Relaxed point defects in MgTiN2 (R-3m)

Each is one defect in a periodic cell, named by the atoms that it adds and removes. Nearby atoms may have rearranged, and its site needn't be the most stable one. Unless it was free, the lattice is the bulk crystal's, which may come from another functional.

Bi in place of one Ti atom (BiMg49N98Ti48, charge -1), relaxed in r2SCAN:
196
Lattice="10.5363 -6.0831 -4.9792 0 12.1663 -4.9792 10.5363 6.0831 4.9792" pbc="T T T"
N 10.536 4.348 -8.617
N 9.033 6.951 -8.617
N 12.039 6.951 -8.617
Ti 10.537 2.601 -7.472
Ti 9.03 5.212 -7.47
Ti 12.042 5.214 -7.469
Ti 7.524 7.824 -7.473
Ti 10.537 7.822 -7.472
Ti 13.551 7.823 -7.471
N 10.537 0.872 -6.321
N 9.03 3.472 -6.33
N 12.042 3.472 -6.33
N 7.519 6.086 -6.332
N 10.536 6.083 -6.31
N 13.553 6.086 -6.332
N 6.022 8.691 -6.323
N 9.025 8.696 -6.333
N 12.047 8.696 -6.333
N 15.051 8.69 -6.324
Mg 9.033 -3.478 -4.979
Mg 7.527 -0.871 -4.979
Mg 10.537 -0.871 -4.978
Mg 6.027 1.729 -4.979
Mg 9.033 1.73 -4.982
Mg 12.04 1.731 -4.982
Mg 7.49 4.326 -4.997
Mg 10.535 4.317 -4.998
Mg 13.582 4.327 -4.995
Mg 4.51 4.355 -4.978
Mg 3.009 6.955 -4.979
Mg 6.012 6.959 -4.982
Mg 9.005 6.968 -4.999
Mg 12.066 6.968 -4.997
Mg 15.059 6.958 -4.98
Mg 1.503 9.562 -4.978
Mg 4.514 9.561 -4.977
Mg 7.518 9.563 -4.981
Mg 10.536 9.601 -4.997
Mg 13.556 9.562 -4.981
Mg 16.56 9.561 -4.979
N 8.891 5.141 -3.701
N 12.178 5.135 -3.7
N 10.532 7.982 -3.706
N 7.524 -2.609 -3.642
N 10.537 -2.612 -3.638
N 13.548 -2.608 -3.641
N 6.013 -0.011 -3.636
N 9.029 -0.011 -3.641
N 12.043 -0.008 -3.641
N 15.061 -0.011 -3.637
N 4.512 2.606 -3.633
N 7.504 2.575 -3.634
N 10.537 2.593 -3.64
N 13.572 2.575 -3.634
N 16.562 2.605 -3.634
N 2.996 5.211 -3.639
N 5.98 5.206 -3.639
N 15.094 5.204 -3.639
N 18.077 5.211 -3.639
N 1.502 7.821 -3.642
N 4.505 7.824 -3.641
N 7.51 7.83 -3.642
N 13.561 7.829 -3.641
N 16.567 7.825 -3.641
N 19.569 7.821 -3.642
N 3.005 10.431 -3.638
N 6.014 10.435 -3.641
N 15.06 10.435 -3.64
N 18.068 10.431 -3.639
N 9.018 10.468 -3.636
N 12.056 10.465 -3.636
N 4.515 13.038 -3.641
N 7.519 13.049 -3.638
N 10.536 13.039 -3.633
N 13.553 13.048 -3.637
N 16.558 13.038 -3.642
Ti 6.022 -1.739 -2.489
Ti 9.027 -1.742 -2.494
Ti 12.05 -1.742 -2.492
Ti 15.05 -1.736 -2.49
Ti 10.539 0.849 -2.49
Ti 4.513 0.859 -2.484
Ti 7.525 0.863 -2.49
Ti 13.547 0.869 -2.489
Ti 16.557 0.861 -2.485
Ti 8.996 3.426 -2.488
Ti 12.07 3.435 -2.488
Ti 3 3.481 -2.484
Ti 5.996 3.463 -2.491
Ti 15.071 3.466 -2.493
Ti 18.069 3.479 -2.485
Ti 1.506 6.084 -2.489
Ti 4.509 6.086 -2.488
Ti 7.459 6.08 -2.496
Bi 10.536 6.083 -2.489
Ti 13.613 6.086 -2.483
Ti 16.563 6.081 -2.49
Ti 19.567 6.083 -2.489
Ti 3.003 8.688 -2.494
Ti 6.002 8.701 -2.485
Ti 9.003 8.732 -2.49
Ti 12.076 8.741 -2.49
Ti 15.076 8.704 -2.488
Ti 18.072 8.686 -2.494
Ti 4.516 11.306 -2.493
Ti 7.526 11.297 -2.489
Ti 10.534 11.318 -2.489
Ti 13.547 11.303 -2.488
Ti 16.56 11.308 -2.495
Ti 6.023 13.903 -2.489
Ti 9.023 13.909 -2.486
Ti 12.046 13.909 -2.484
Ti 15.051 13.905 -2.489
N 4.515 -0.871 -1.336
N 7.52 -0.881 -1.341
N 10.536 -0.872 -1.346
N 13.553 -0.882 -1.34
N 16.558 -0.871 -1.337
N 3.005 1.736 -1.339
N 6.012 1.732 -1.338
N 9.017 1.702 -1.342
N 12.055 1.699 -1.342
N 15.059 1.732 -1.338
N 18.068 1.736 -1.34
N 10.541 4.185 -1.272
N 1.503 4.346 -1.336
N 4.506 4.342 -1.337
N 7.512 4.338 -1.338
N 13.564 4.337 -1.336
N 16.568 4.343 -1.338
N 19.571 4.346 -1.337
N 2.996 6.956 -1.339
N 5.979 6.963 -1.339
N 8.896 7.032 -1.278
N 12.182 7.026 -1.277
N 15.093 6.961 -1.339
N 18.077 6.956 -1.339
N 4.511 9.562 -1.345
N 7.501 9.592 -1.344
N 10.536 9.574 -1.339
N 13.569 9.592 -1.344
N 16.561 9.561 -1.345
N 6.012 12.178 -1.341
N 9.03 12.175 -1.337
N 12.044 12.178 -1.338
N 15.06 12.177 -1.342
N 7.525 14.775 -1.337
N 10.536 14.779 -1.34
N 13.549 14.776 -1.337
Mg 0 0 0
Mg 3.007 0 0.001
Mg 6.018 0.001 0.001
Mg 9.02 0.001 0
Mg 12.053 0 0.001
Mg 15.055 0 0
Mg 18.065 0 0
Mg 1.504 2.605 0.001
Mg 4.513 2.606 0.001
Mg 7.517 2.605 0.003
Mg 10.537 2.566 0.018
Mg 13.555 2.604 0.003
Mg 16.559 2.606 -0.001
Mg 3.01 5.213 0.001
Mg 6.014 5.209 0.002
Mg 9.006 5.199 0.019
Mg 12.068 5.199 0.02
Mg 15.061 5.208 0.004
Mg 4.51 7.812 0.001
Mg 7.491 7.84 0.016
Mg 10.537 7.85 0.02
Mg 13.583 7.841 0.018
Mg 6.027 10.438 0
Mg 9.033 10.436 0.004
Mg 12.04 10.437 0.004
Mg 7.527 13.037 -0.001
Mg 10.536 13.038 0
Mg 9.033 15.645 0
N 6.022 3.477 1.345
N 15.051 3.476 1.345
N 10.537 6.084 1.331
N 10.536 11.295 1.342
N 9.026 3.471 1.354
N 12.048 3.471 1.354
N 7.52 6.081 1.353
N 13.553 6.081 1.354
N 9.031 8.695 1.352
N 12.043 8.695 1.352
Ti 7.522 4.344 2.493
Ti 10.536 4.345 2.493
Ti 13.549 4.343 2.494
Ti 9.03 6.953 2.491
Ti 12.043 6.955 2.492
Ti 10.535 9.566 2.493
N 9.033 5.215 3.638
N 12.04 5.215 3.639
N 10.537 7.819 3.638

V in place of one Ti atom (Mg20N40Ti19V, charge -1, atomic moments summing to 1.8 μB), loosely relaxed in r2SCAN:
80
Lattice="-7.5259 -4.3451 4.9792 7.5259 -4.3451 4.9792 0 1.738 9.9585" pbc="T T T"
Ti -1.503 -0.868 2.481
Ti 1.503 -0.869 2.489
N -4.515 -2.628 3.633
N -1.51 -2.594 3.631
N 1.502 -2.613 3.633
N 4.511 -2.598 3.637
N 0.003 -0.004 3.63
Mg -1.514 -4.331 4.981
Mg 1.495 -4.343 4.977
Mg 4.508 -4.341 4.979
Mg -3.023 -1.732 4.972
Mg -0.003 -1.724 4.986
Mg 3.018 -1.741 4.972
N -6.015 -3.485 6.318
N -3.013 -3.456 6.319
N -0.003 -3.466 6.317
N 3.013 -3.485 6.313
N 6.024 -3.466 6.318
N -1.517 -0.875 6.309
N 1.543 -0.886 6.283
Ti -2.993 -5.278 7.47
Ti -0.005 -5.212 7.467
Ti 2.996 -5.138 7.461
Ti -4.499 -2.648 7.461
Ti -1.507 -2.603 7.457
Ti 4.527 -2.578 7.463
Ti 1.466 -2.538 7.459
V 0.013 0.014 7.47
N 0.004 -6.956 8.613
N -1.499 -4.352 8.611
N 1.511 -4.353 8.615
N -4.52 -4.335 8.611
N 4.507 -4.343 8.616
N -3.004 -1.742 8.613
N -0.001 -1.738 8.622
N 3.004 -1.727 8.612
Mg 1.513 -6.091 9.949
Mg -1.494 -0.865 9.946
Mg 0.004 1.731 9.944
Mg -1.496 -6.084 9.953
Mg -6.029 -3.475 9.962
Mg -3.007 -3.48 9.956
Mg 0.009 -3.484 9.956
Mg 3.01 -3.47 9.951
Mg 6.026 -3.484 9.955
Mg 1.502 -0.861 9.956
N -2.999 -5.22 11.295
N 0.013 -5.228 11.293
N 2.999 -5.206 11.295
N -4.517 -2.598 11.293
N -1.498 -2.617 11.292
N 1.511 -2.597 11.294
N 4.525 -2.613 11.297
N -0.002 0.006 11.301
Ti -0.006 -6.932 12.435
Ti 1.534 -4.386 12.438
Ti 4.567 -4.355 12.443
Ti -4.56 -4.339 12.439
Ti 3.007 -1.762 12.447
Ti -3.028 -1.703 12.444
Ti -1.521 -4.297 12.451
Ti 0.01 -1.756 12.455
N -1.51 -6.091 13.595
N 1.499 -6.07 13.596
N -6.017 -3.471 13.6
N -2.998 -3.48 13.592
N -0.016 -3.46 13.597
N 2.996 -3.47 13.594
N 5.984 -3.452 13.627
Mg -3.008 -5.215 14.937
Mg -0.008 -5.205 14.934
Mg 3.012 -5.207 14.93
Mg -4.505 -2.614 14.935
N 0.002 -6.953 16.266
N 4.523 -4.351 16.278
N -4.508 -4.346 16.272
N -1.508 -4.329 16.274
N 1.5 -4.341 16.277
Ti -1.469 -6.153 17.434
Ti 1.518 -6.065 17.427

V in place of one Ti atom (Mg20N40Ti19V, atomic moments summing to 0.9 μB), loosely relaxed in r2SCAN:
80
Lattice="-7.5259 -4.3451 4.9792 7.5259 -4.3451 4.9792 0 1.738 9.9585" pbc="T T T"
Ti -1.507 -0.897 2.474
Ti 1.5 -0.862 2.487
N -4.53 -2.638 3.626
N -1.511 -2.597 3.627
N 1.502 -2.613 3.631
N 4.513 -2.605 3.622
N 0.006 -0.003 3.629
Mg -1.523 -4.334 4.972
Mg 7.512 -4.335 4.988
Mg -3.032 -1.742 4.96
Mg -0.009 -1.72 4.979
Mg 3.006 -1.75 4.961
N -6.017 -3.488 6.31
N -3.017 -3.465 6.311
N -0.002 -3.462 6.315
N 3.01 -3.492 6.309
N 6.017 -3.468 6.316
N -1.524 -0.877 6.314
N 1.501 -0.856 6.311
Ti -1.51 -2.566 7.438
Ti -2.993 -5.251 7.457
Ti -0.034 -5.188 7.473
Ti 2.997 -5.127 7.456
Ti -4.498 -2.646 7.462
Ti 4.543 -2.608 7.47
Ti 1.461 -2.539 7.472
V 0.13 0.072 7.533
N 0.009 -6.957 8.606
N -1.498 -4.362 8.607
N -4.521 -4.337 8.604
N 1.512 -4.346 8.607
N 4.502 -4.343 8.606
N -2.997 -1.743 8.604
N 0.007 -1.747 8.618
N 3.018 -1.723 8.605
Mg -1.507 -6.089 9.95
Mg 1.504 -6.088 9.948
Mg -2.996 -3.477 9.938
Mg 3.011 -3.467 9.947
Mg -1.488 -0.872 9.937
Mg -6.019 -3.473 9.967
Mg 0.01 -3.485 9.953
Mg 6.036 -3.495 9.962
Mg 1.51 -0.885 9.967
N -3.035 -5.218 11.284
N -0.008 -5.22 11.294
N 2.999 -5.202 11.288
N -4.498 -2.595 11.289
N -1.492 -2.623 11.292
N 1.513 -2.601 11.295
N 4.532 -2.614 11.295
N -0.002 -0.002 11.297
Ti -4.434 -4.371 12.41
Ti 1.568 -4.373 12.435
Ti 4.574 -4.356 12.418
Ti -1.44 -4.308 12.442
Ti -3.033 -1.721 12.424
Ti 0.013 -1.74 12.444
Ti 3.014 -1.749 12.44
Ti 0 -6.949 12.453
N -1.499 -6.102 13.59
N 1.51 -6.077 13.586
N -6.092 -3.515 13.582
N -3.027 -3.487 13.584
N -0.027 -3.469 13.594
N 3.001 -3.481 13.586
N 6.019 -3.471 13.597
Mg -3.001 -5.218 14.93
Mg -0.004 -5.212 14.93
Mg 3.024 -5.209 14.92
Mg -4.516 -2.618 14.93
Mg 1.491 -2.607 14.931
Mg 4.51 -2.608 14.926
N 0.012 -6.961 16.27
N -4.513 -4.351 16.269
N 1.501 -4.355 16.269
N -1.507 -4.333 16.273
N 4.529 -4.35 16.27
Ti -1.467 -6.143 17.424
Ti 1.525 -6.006 17.392

V in place of one Ti atom (Mg49N98Ti48V, charge +1), relaxed in r2SCAN:
196
Lattice="10.5363 -6.0831 -4.9792 0 12.1663 -4.9792 10.5363 6.0831 4.9792" pbc="T T T"
N 10.544 4.345 -8.614
N 9.04 6.952 -8.615
N 12.05 6.955 -8.613
Ti 10.533 2.611 -7.472
Ti 9.05 5.217 -7.471
Ti 12.058 5.211 -7.461
Ti 7.538 7.813 -7.463
Ti 10.55 7.818 -7.469
Ti 13.554 7.826 -7.476
N 10.526 0.868 -6.321
N 9.04 3.476 -6.327
N 12.051 3.481 -6.315
N 7.534 6.083 -6.323
N 10.544 6.084 -6.319
N 13.553 6.082 -6.318
N 6.026 8.682 -6.318
N 9.04 8.691 -6.318
N 12.048 8.691 -6.324
N 15.058 8.704 -6.326
Mg 9.042 -3.475 -4.976
Mg 7.542 -0.866 -4.977
Mg 10.552 -0.869 -4.981
Mg 9.031 1.741 -4.986
Mg 12.041 1.738 -4.975
Mg 15.048 1.746 -4.974
Mg 7.518 4.342 -4.993
Mg 10.527 4.344 -4.982
Mg 13.552 4.345 -4.98
Mg 16.552 4.347 -4.974
Mg 6.036 6.947 -4.975
Mg 9.055 6.936 -4.964
Mg 3.024 6.957 -4.976
Mg 12.054 6.976 -4.986
Mg 15.066 6.961 -4.983
Mg 7.539 9.549 -4.971
Mg 1.516 9.561 -4.976
Mg 4.529 9.559 -4.973
Mg 10.533 9.561 -4.986
Mg 13.557 9.569 -4.989
Mg 16.571 9.558 -4.985
Mg 3.018 12.166 -4.977
Mg 6.029 12.166 -4.978
N 7.541 -2.603 -3.634
N 10.546 -2.605 -3.635
N 13.561 -2.614 -3.635
N 6.029 -0.003 -3.634
N 9.046 0.011 -3.637
N 12.058 -0.008 -3.635
N 15.048 0.015 -3.637
N 4.527 2.608 -3.638
N 7.535 2.607 -3.641
N 10.552 2.611 -3.634
N 13.538 2.63 -3.635
N 16.564 2.607 -3.63
N 3.001 5.213 -3.639
N 6.011 5.21 -3.642
N 9.017 5.194 -3.647
N 15.029 5.221 -3.644
N 18.048 5.215 -3.64
N 11.975 5.276 -3.62
N 1.526 7.824 -3.634
N 4.537 7.819 -3.635
N 7.556 7.81 -3.633
N 10.555 7.781 -3.612
N 13.571 7.825 -3.634
N 16.581 7.822 -3.638
N 19.589 7.82 -3.637
N 3.019 10.43 -3.632
N 6.036 10.424 -3.635
N 9.038 10.439 -3.638
N 12.04 10.401 -3.649
N 15.062 10.428 -3.639
N 18.069 10.426 -3.639
N 4.527 13.03 -3.635
N 7.527 13.046 -3.639
N 10.543 13.032 -3.636
N 13.547 13.022 -3.635
N 16.568 13.037 -3.635
Ti 15.085 -1.781 -2.496
Ti 6.046 -1.716 -2.483
Ti 9.031 -1.748 -2.485
Ti 12.035 -1.732 -2.497
Ti 13.574 0.802 -2.503
Ti 4.522 0.872 -2.488
Ti 7.528 0.895 -2.479
Ti 10.498 0.865 -2.496
Ti 16.572 0.867 -2.484
Ti 12.077 3.384 -2.461
Ti 3.009 3.482 -2.493
Ti 6.014 3.492 -2.499
Ti 9.027 3.518 -2.532
Ti 15.062 3.452 -2.461
Ti 18.065 3.466 -2.48
V 10.775 6.049 -2.463
Ti 1.572 6.085 -2.492
Ti 4.584 6.088 -2.49
Ti 7.618 6.081 -2.491
Ti 13.693 6.085 -2.488
Ti 16.66 6.088 -2.491
Ti 19.644 6.084 -2.492
Ti 9.057 8.626 -2.468
Ti 3.015 8.686 -2.486
Ti 6.028 8.678 -2.475
Ti 15.051 8.722 -2.511
Ti 18.06 8.701 -2.502
Ti 12.054 8.773 -2.534
Ti 4.525 11.295 -2.488
Ti 7.536 11.253 -2.496
Ti 10.496 11.31 -2.486
Ti 16.573 11.303 -2.494
Ti 13.569 11.352 -2.474
Ti 6.051 13.868 -2.498
Ti 9.025 13.92 -2.496
Ti 12.038 13.901 -2.483
Ti 15.081 13.935 -2.484
N 10.557 4.417 -1.371
N 11.978 6.888 -1.355
N 4.526 -0.866 -1.343
N 7.529 -0.872 -1.341
N 10.542 -0.866 -1.345
N 13.545 -0.851 -1.342
N 16.57 -0.872 -1.344
N 3.019 1.736 -1.345
N 6.033 1.741 -1.344
N 9.041 1.736 -1.344
N 15.064 1.737 -1.34
N 18.069 1.741 -1.34
N 12.036 1.769 -1.331
N 1.526 4.342 -1.345
N 4.539 4.346 -1.344
N 13.573 4.339 -1.344
N 16.578 4.343 -1.341
N 19.589 4.345 -1.343
N 7.556 4.354 -1.347
N 15.028 6.948 -1.333
N 3.002 6.953 -1.34
N 6.012 6.957 -1.337
N 9.016 6.97 -1.332
N 18.048 6.953 -1.338
N 10.552 9.55 -1.345
N 13.544 9.543 -1.347
N 4.526 9.559 -1.34
N 7.528 9.565 -1.338
N 16.564 9.561 -1.347
N 6.026 12.174 -1.344
N 9.048 12.153 -1.343
N 12.057 12.175 -1.346
N 15.05 12.156 -1.342
N 7.543 14.768 -1.346
N 10.546 14.774 -1.344
N 13.56 14.779 -1.344
Mg 0.01 0 0.001
Mg 9.033 0.003 0
Mg 12.039 0.001 0.001
Mg 15.06 -0.001 0.001
Mg 18.072 0 0.001
Mg 1.516 2.606 -0.002
Mg 4.527 2.605 -0.004
Mg 7.538 2.619 -0.009
Mg 10.533 2.609 0.005
Mg 13.558 2.598 0.011
Mg 16.572 2.607 0.008
Mg 3.026 5.209 -0.004
Mg 6.035 5.223 -0.003
Mg 9.047 5.232 -0.008
Mg 12.064 5.192 0.018
Mg 15.068 5.209 0.005
Mg 7.52 7.827 0.011
Mg 10.528 7.822 0.005
Mg 13.55 7.825 0
Mg 16.554 7.822 -0.004
Mg 9.031 10.422 0.002
Mg 12.041 10.426 -0.008
Mg 15.049 10.423 -0.004
Mg 7.543 13.032 -0.004
Mg 10.551 13.036 0
Mg 9.043 15.641 -0.002
N 6.024 3.489 1.339
N 9.041 3.477 1.337
N 12.047 3.477 1.343
N 15.061 3.467 1.349
N 7.534 6.084 1.345
N 10.544 6.084 1.341
N 13.555 6.086 1.34
N 9.04 8.691 1.347
N 12.052 8.687 1.337
N 10.526 11.298 1.341
Ti 10.551 4.346 2.491
Ti 13.557 4.341 2.503
Ti 7.534 4.357 2.488
Ti 9.051 6.947 2.495
Ti 12.057 6.954 2.486
Ti 10.533 9.556 2.494
N 9.039 5.216 3.637
N 12.05 5.212 3.636
N 10.545 7.821 3.637

Cr in place of one Ti atom (CrMg20N40Ti19, charge +2), relaxed in r2SCAN:
80
Lattice="-7.5259 -4.3451 4.9792 7.5259 -4.3451 4.9792 0 1.738 9.9585" pbc="T T T"
Ti -1.53 -0.87 2.511
Ti 1.478 -0.874 2.509
N -4.509 -2.602 3.642
N -1.499 -2.606 3.65
N 1.51 -2.611 3.63
N 4.532 -2.597 3.628
N 0.001 -0.003 3.64
Mg -7.499 -4.347 4.997
Mg -4.506 -4.333 4.993
Mg 4.51 -4.322 4.998
Mg 0.029 -1.752 4.983
Mg -3.009 -1.747 4.972
Mg 3.024 -1.735 4.969
N -6.02 -3.473 6.332
N -2.978 -3.458 6.324
N -0.011 -3.479 6.336
N 2.998 -3.453 6.312
N 6.017 -3.481 6.312
N 1.487 -0.881 6.335
N -1.387 -0.804 6.373
Ti 1.586 -2.631 7.396
Ti -3.056 -5.264 7.481
Ti 3.016 -5.281 7.487
Ti 0.068 -5.211 7.46
Ti -1.57 -2.729 7.481
Ti -4.551 -2.61 7.516
Ti 4.539 -2.595 7.468
Cr -0.255 -0.151 7.586
N -0.014 -6.97 8.611
N -4.519 -4.354 8.615
N 4.529 -4.358 8.622
N -1.497 -4.302 8.627
N 1.495 -4.345 8.611
N 2.983 -1.75 8.608
N -3.029 -1.743 8.616
N -0.023 -1.604 8.586
Mg -1.488 -6.08 9.949
Mg 3.004 -3.483 9.945
Mg 1.515 -6.096 9.959
Mg -6.058 -3.494 9.989
Mg -3.033 -3.48 9.977
Mg 0.004 -3.481 9.97
Mg 6.025 -3.449 9.956
Mg -1.553 -0.888 10.015
Mg 1.518 -0.844 9.972
N -2.996 -5.219 11.301
N 0.025 -5.212 11.296
N 3.052 -5.216 11.299
N -4.547 -2.622 11.315
N -1.52 -2.603 11.302
N 1.5 -2.6 11.289
N 4.506 -2.627 11.311
N -0.002 -0.007 11.296
Ti -0.008 -6.968 12.44
Ti -4.628 -4.356 12.446
Ti -1.591 -4.343 12.442
Ti 1.398 -4.344 12.434
Ti 2.99 -1.753 12.426
Ti 4.381 -4.348 12.453
Ti -3.038 -1.768 12.47
Ti -0.018 -1.723 12.452
N -1.523 -6.086 13.584
N 1.494 -6.087 13.59
N 6.127 -3.564 13.562
N -6.032 -3.485 13.599
N -2.998 -3.472 13.599
N 0.024 -3.482 13.592
N 3.057 -3.469 13.604
Mg -3.028 -5.218 14.922
Mg 0.001 -5.211 14.918
Mg -1.49 -2.618 14.939
Mg 1.515 -2.613 14.927
Mg 2.989 -5.221 14.955
N -0.021 -6.959 16.291
N -1.509 -4.373 16.272
N -4.498 -4.336 16.282
N 1.498 -4.334 16.282
N 4.503 -4.337 16.28
Ti 1.443 -6.164 17.425
Ti -1.486 -6.015 17.354

Cr in place of one Ti atom (CrMg20N40Ti19, charge -2, atomic moments summing to 1.8 μB), loosely relaxed in r2SCAN:
80
Lattice="-7.5259 -4.3451 4.9792 7.5259 -4.3451 4.9792 0 1.738 9.9585" pbc="T T T"
Ti -1.487 -0.852 2.486
Ti 1.487 -0.881 2.485
N -4.507 -2.622 3.64
N -1.518 -2.598 3.632
N 1.499 -2.606 3.64
N 4.501 -2.602 3.642
N -0.004 -0.01 3.638
Mg -1.516 -4.328 4.983
Mg 1.501 -4.335 4.977
Mg -3.017 -1.726 4.972
Mg -0.011 -1.724 4.989
Mg 3.007 -1.732 4.977
N -6.006 -3.481 6.318
N -3.017 -3.459 6.311
N 0.004 -3.456 6.313
N 3.025 -3.478 6.308
N 6.028 -3.473 6.31
N -1.521 -0.868 6.303
N 1.52 -0.869 6.306
Ti -2.986 -5.265 7.476
Ti 0 -5.213 7.465
Ti 2.987 -5.159 7.454
Ti -4.491 -2.667 7.458
Ti -1.495 -2.598 7.471
Ti 1.47 -2.55 7.469
Ti 4.512 -2.581 7.458
Cr 0.001 0.002 7.465
N -0.002 -6.969 8.617
N -1.508 -4.363 8.623
N 1.509 -4.364 8.62
N -4.527 -4.332 8.62
N 4.511 -4.337 8.611
N 0.002 -1.762 8.628
N -3.004 -1.741 8.621
N 3.002 -1.739 8.614
Mg 1.518 -6.097 9.946
Mg -1.483 -0.871 9.947
Mg 1.502 -0.865 9.948
Mg 0.013 1.727 9.941
Mg -1.5 -6.09 9.953
Mg -6.042 -3.471 9.962
Mg -3.01 -3.477 9.958
Mg 0.008 -3.495 9.96
Mg 3.015 -3.471 9.95
Mg 6.026 -3.477 9.96
N -3.001 -5.212 11.289
N 0.018 -5.239 11.292
N 3.006 -5.2 11.289
N -4.521 -2.6 11.288
N -1.493 -2.619 11.293
N 1.508 -2.602 11.293
N 4.526 -2.603 11.296
N 0.006 0.013 11.291
Ti -0.009 -6.91 12.428
Ti 1.558 -4.382 12.435
Ti 4.571 -4.372 12.444
Ti -4.569 -4.315 12.445
Ti -1.556 -4.302 12.453
Ti 0.012 -1.777 12.459
Ti 3.016 -1.76 12.45
Ti -3.032 -1.675 12.451
N -1.507 -6.085 13.595
N 1.494 -6.068 13.594
N -6.003 -3.473 13.606
N -3.003 -3.487 13.6
N 3.002 -3.475 13.599
N 6.008 -3.472 13.603
N -0.016 -3.449 13.596
Mg -3.013 -5.216 14.938
Mg -0.006 -5.192 14.929
Mg 3.011 -5.21 14.931
Mg -4.506 -2.616 14.937
Mg 4.519 -2.61 14.932
N -0.002 -6.925 16.261
N -4.509 -4.35 16.277
N 4.529 -4.355 16.268
N -1.506 -4.322 16.269
N 1.51 -4.324 16.265
Ti -1.468 -6.137 17.419
Ti 1.498 -6.089 17.417

Cr in place of one Ti atom (CrMg20N40Ti19, charge -1, atomic moments summing to 2.6 μB), loosely relaxed in r2SCAN:
80
Lattice="-7.5259 -4.3451 4.9792 7.5259 -4.3451 4.9792 0 1.738 9.9585" pbc="T T T"
Ti -1.494 -0.89 2.491
Ti 1.477 -0.842 2.482
N -4.505 -2.618 3.636
N -1.518 -2.589 3.633
N 1.51 -2.617 3.635
N 4.504 -2.592 3.635
N 0.009 -0.016 3.637
Mg -1.513 -4.326 4.979
Mg 1.503 -4.339 4.973
Mg -3.021 -1.721 4.972
Mg -0.002 -1.73 4.986
Mg 3.01 -1.733 4.977
N -6.01 -3.492 6.318
N -3.022 -3.461 6.316
N -0.001 -3.465 6.32
N 3.02 -3.486 6.315
N 6.015 -3.465 6.315
N -1.521 -0.88 6.311
N 1.521 -0.881 6.311
Ti -2.978 -5.251 7.476
Ti -0.004 -5.205 7.464
Ti 2.963 -5.176 7.453
Ti -4.482 -2.654 7.46
Ti -1.498 -2.558 7.457
Ti 4.527 -2.625 7.46
Ti 1.472 -2.544 7.466
Cr 0.002 0.002 7.466
N 0 -6.966 8.609
N -1.498 -4.365 8.613
N 1.511 -4.361 8.616
N -4.522 -4.326 8.615
N 4.513 -4.328 8.61
N 0.004 -1.756 8.623
N -2.998 -1.747 8.613
N 3.001 -1.729 8.612
Mg -1.489 -0.868 9.945
Mg 1.496 -0.855 9.945
Mg 0.001 1.731 9.945
Mg -1.503 -6.088 9.955
Mg 1.511 -6.1 9.95
Mg -6.034 -3.474 9.967
Mg -3.005 -3.475 9.955
Mg 0.006 -3.492 9.957
Mg 3.008 -3.467 9.951
Mg 6.034 -3.487 9.964
N -3.011 -5.202 11.295
N 0.012 -5.238 11.295
N 2.998 -5.199 11.291
N -4.523 -2.598 11.295
N -1.493 -2.623 11.295
N 1.5 -2.591 11.293
N 4.526 -2.615 11.295
N -0.003 0.019 11.294
Ti -0.021 -6.905 12.439
Ti 1.556 -4.382 12.443
Ti -4.532 -4.35 12.45
Ti -1.542 -4.306 12.444
Ti 4.541 -4.326 12.438
Ti 0.024 -1.78 12.448
Ti 3 -1.711 12.444
Ti -3.04 -1.69 12.453
N -1.497 -6.096 13.596
N 1.497 -6.065 13.594
N -6.002 -3.463 13.599
N -2.998 -3.488 13.596
N -0.014 -3.45 13.592
N 3.012 -3.487 13.592
N 6.004 -3.461 13.6
Mg -3.003 -5.222 14.936
Mg -0.001 -5.193 14.931
Mg 3.012 -5.214 14.932
Mg -4.505 -2.62 14.938
Mg 4.514 -2.608 14.932
N -0.002 -6.928 16.267
N -4.505 -4.361 16.277
N 4.527 -4.361 16.274
N -1.507 -4.326 16.275
N 1.507 -4.324 16.273
Ti -1.465 -6.137 17.423
Ti 1.5 -6.124 17.433
